Relaxed surfaces of Y4AgSi3As2 (R-3m)

Miller indices refer to the conventional cell with roughly a = 8.2 Å, c = 22.4 Å. A slab's termination, or an adsorbate's site, needn't be the most stable one. Unless it was free, the lattice is the bulk crystal's, which may come from another functional.

A (20-25) slab (8 Ag, 16 As, 24 Si and 32 Y atoms), relaxed in r2SCAN:
80
Lattice="8.1828 0 0 -4.0914 19.1634 0 0 0 24.4773" pbc="T T F"
Si -1.984 15.312 7.641
Si 1.984 15.312 7.641
Si 4.091 5.712 7.706
Ag 0 5.774 7.748
As 0 1.485 7.921
As -2.053 11.093 7.929
As 2.053 11.093 7.929
As 4.091 1.439 7.988
Y 4.091 13.129 7.995
Y 0 13.155 8.028
Y 2.102 3.487 8.089
Y 6.081 3.487 8.089
Y 0 9.14 8.233
Si 2.126 6.835 8.305
Si 6.056 6.835 8.305
Y 4.091 9.094 8.273
Si 0 16.279 8.347
Y -2.056 18.642 8.286
Y 2.056 18.642 8.286
Ag 4.091 16.256 8.453
Si 2.097 7.94 10.449
Si 6.086 7.94 10.449
Ag 0 17.57 10.457
Si 4.091 17.593 10.509
Y 0 5.7 10.734
Y 4.091 5.745 10.716
Y -2.05 15.272 10.756
Y 2.05 15.272 10.756
Y 0 1.634 10.949
Y 4.091 1.662 10.942
As 2.04 3.686 10.872
As 6.143 3.686 10.872
Y -2.046 11.24 10.888
Y 2.046 11.24 10.888
As 0 13.258 10.855
As 4.091 13.261 10.853
Ag 0 8.913 11.235
Si 4.091 8.965 11.185
Si -2.079 18.58 11.229
Si 2.079 18.58 11.229
Si 2.013 0.584 13.248
Si 6.17 0.584 13.248
Ag 4.091 10.25 13.242
Si 0 10.199 13.292
Y 0 17.501 13.535
Y 4.091 17.53 13.529
As 0 5.903 13.624
As 4.091 5.905 13.622
Y 2.045 7.923 13.59
Y 6.137 7.923 13.59
As -2.052 15.477 13.605
As 2.052 15.477 13.605
Y 2.041 3.891 13.721
Y 6.141 3.891 13.721
Y 4.091 13.463 13.743
Y 0 13.418 13.761
Si 0 1.571 13.969
Ag 4.091 1.594 14.021
Si -1.994 11.223 14.028
Si 1.994 11.223 14.028
Ag 0 2.907 16.025
Si 4.091 2.885 16.131
Y 2.035 0.522 16.191
Y 6.148 0.522 16.191
Y 4.091 10.023 16.244
Y 0 10.069 16.204
Si -1.965 12.328 16.172
Si 1.965 12.328 16.172
Y 4.091 6.009 16.449
Y -1.989 15.677 16.389
Y 1.989 15.677 16.389
Y 0 6.035 16.482
As 2.038 8.07 16.548
As 6.145 8.07 16.548
As 0 17.725 16.489
As 4.091 17.678 16.556
Ag 4.091 13.389 16.729
Si 2.107 3.851 16.837
Si 6.075 3.851 16.837
Si 0 13.451 16.771

A (10-14) slab (6 Ag, 12 As, 18 Si and 24 Y atoms), relaxed in r2SCAN with the first 24 atoms held:
60
Lattice="8.1828 0 0 0 12.0918 0 0 0 28.2259" pbc="T T F"
Si 2.086 6.786 11.732
Si 6.097 6.786 11.732
Y 2.043 3.463 12.072
Y 6.14 3.463 12.072
As 0 1.525 12.603
As 4.091 1.525 12.603
Y 2.043 11.679 13.134
Y 6.14 11.679 13.134
Si 2.086 8.357 13.475
Si 6.097 8.357 13.475
Si 4.091 9.5 13.899
Ag 0 9.48 13.999
Y 0 6.228 14.28
Y 4.091 6.25 14.258
As 2.046 4.294 14.814
As 6.137 4.294 14.814
Y 4.091 2.36 15.349
Y 0 2.338 15.371
Ag 4.091 11.2 15.63
Si 0 11.18 15.729
Si 2.005 0.231 16.154
Si 6.177 0.231 16.154
Y 2.049 9.001 16.494
Y 6.134 9.001 16.494
Y 2.136 9.766 7.861
Y 6.047 9.766 7.861
As 4.091 7.846 8.042
As 0 7.992 8.057
Y 2.005 6.043 8.901
Y 6.178 6.043 8.901
Si 1.986 2.754 9.013
Si 6.197 2.754 9.013
Si 0 3.882 9.429
Ag 4.091 3.87 9.561
Y 4.091 0.753 9.834
Y 0 0.816 9.914
As 2.037 10.865 10.35
As 6.146 10.865 10.35
Y 0 8.869 10.94
Y 4.091 8.852 10.989
Ag 0 5.619 11.251
Si 4.091 5.638 11.268
As 0 7.069 17.012
As 4.091 7.064 16.975
Y 2.034 5.086 17.603
Y 6.149 5.086 17.603
Si 2.007 1.787 17.935
Si 6.176 1.787 17.935
Si 0 2.86 18.411
Ag 4.091 2.943 18.496
Y 4.091 11.739 18.586
Y 0 11.771 18.564
As 2.029 9.924 19.308
As 6.153 9.924 19.308
Y 0 7.906 19.743
Y 4.091 7.995 19.688
Si 4.091 4.987 19.942
Ag 0 4.767 20.009
Si 2.125 6.02 20.481
Si 6.058 6.02 20.481

A (10-11) slab (4 Ag, 8 As, 12 Si and 16 Y atoms), relaxed in r2SCAN with the first 16 atoms held:
40
Lattice="8.1828 0 0 -4.0914 7.9066 0 0 0 28.3121" pbc="T T F"
As -2.046 3.953 11.675
As 2.046 3.953 11.675
Y 0 5.855 12.314
Y 4.091 5.886 12.308
Si 2.005 0.164 12.837
Si 6.177 0.164 12.837
Si 0 0.874 13.828
Ag 4.091 0.801 13.899
Y 2.049 3.108 14.413
Y 6.134 3.108 14.413
As 0 5.012 15.056
As 4.091 5.012 15.056
Y -2.049 6.915 15.7
Y 2.049 6.915 15.7
Ag 0 1.316 16.213
Si 4.091 1.243 16.285
Y 2.012 1.094 8.012
Y 6.171 1.094 8.012
As 0 3.021 8.176
As 4.091 2.974 8.193
Y -2.071 4.838 9.031
Y 2.071 4.838 9.031
Ag 0 7.091 9.244
Si 4.091 7.088 9.339
Si -2.065 7.669 10.512
Si 2.065 7.669 10.512
Y 4.091 2.017 11.032
Y 0 1.98 11.057
Si 2.086 1.941 17.298
Si 6.097 1.941 17.298
Y 0 4.206 17.824
Y 4.091 4.129 17.888
As -2.052 6.069 18.522
As 2.052 6.069 18.522
Y 0 0.077 18.914
Y 4.091 0.07 18.898
Si 2.213 2.268 19.627
Si 5.97 2.268 19.627
Ag 0 2.649 20.512
Si 4.091 2.602 20.874
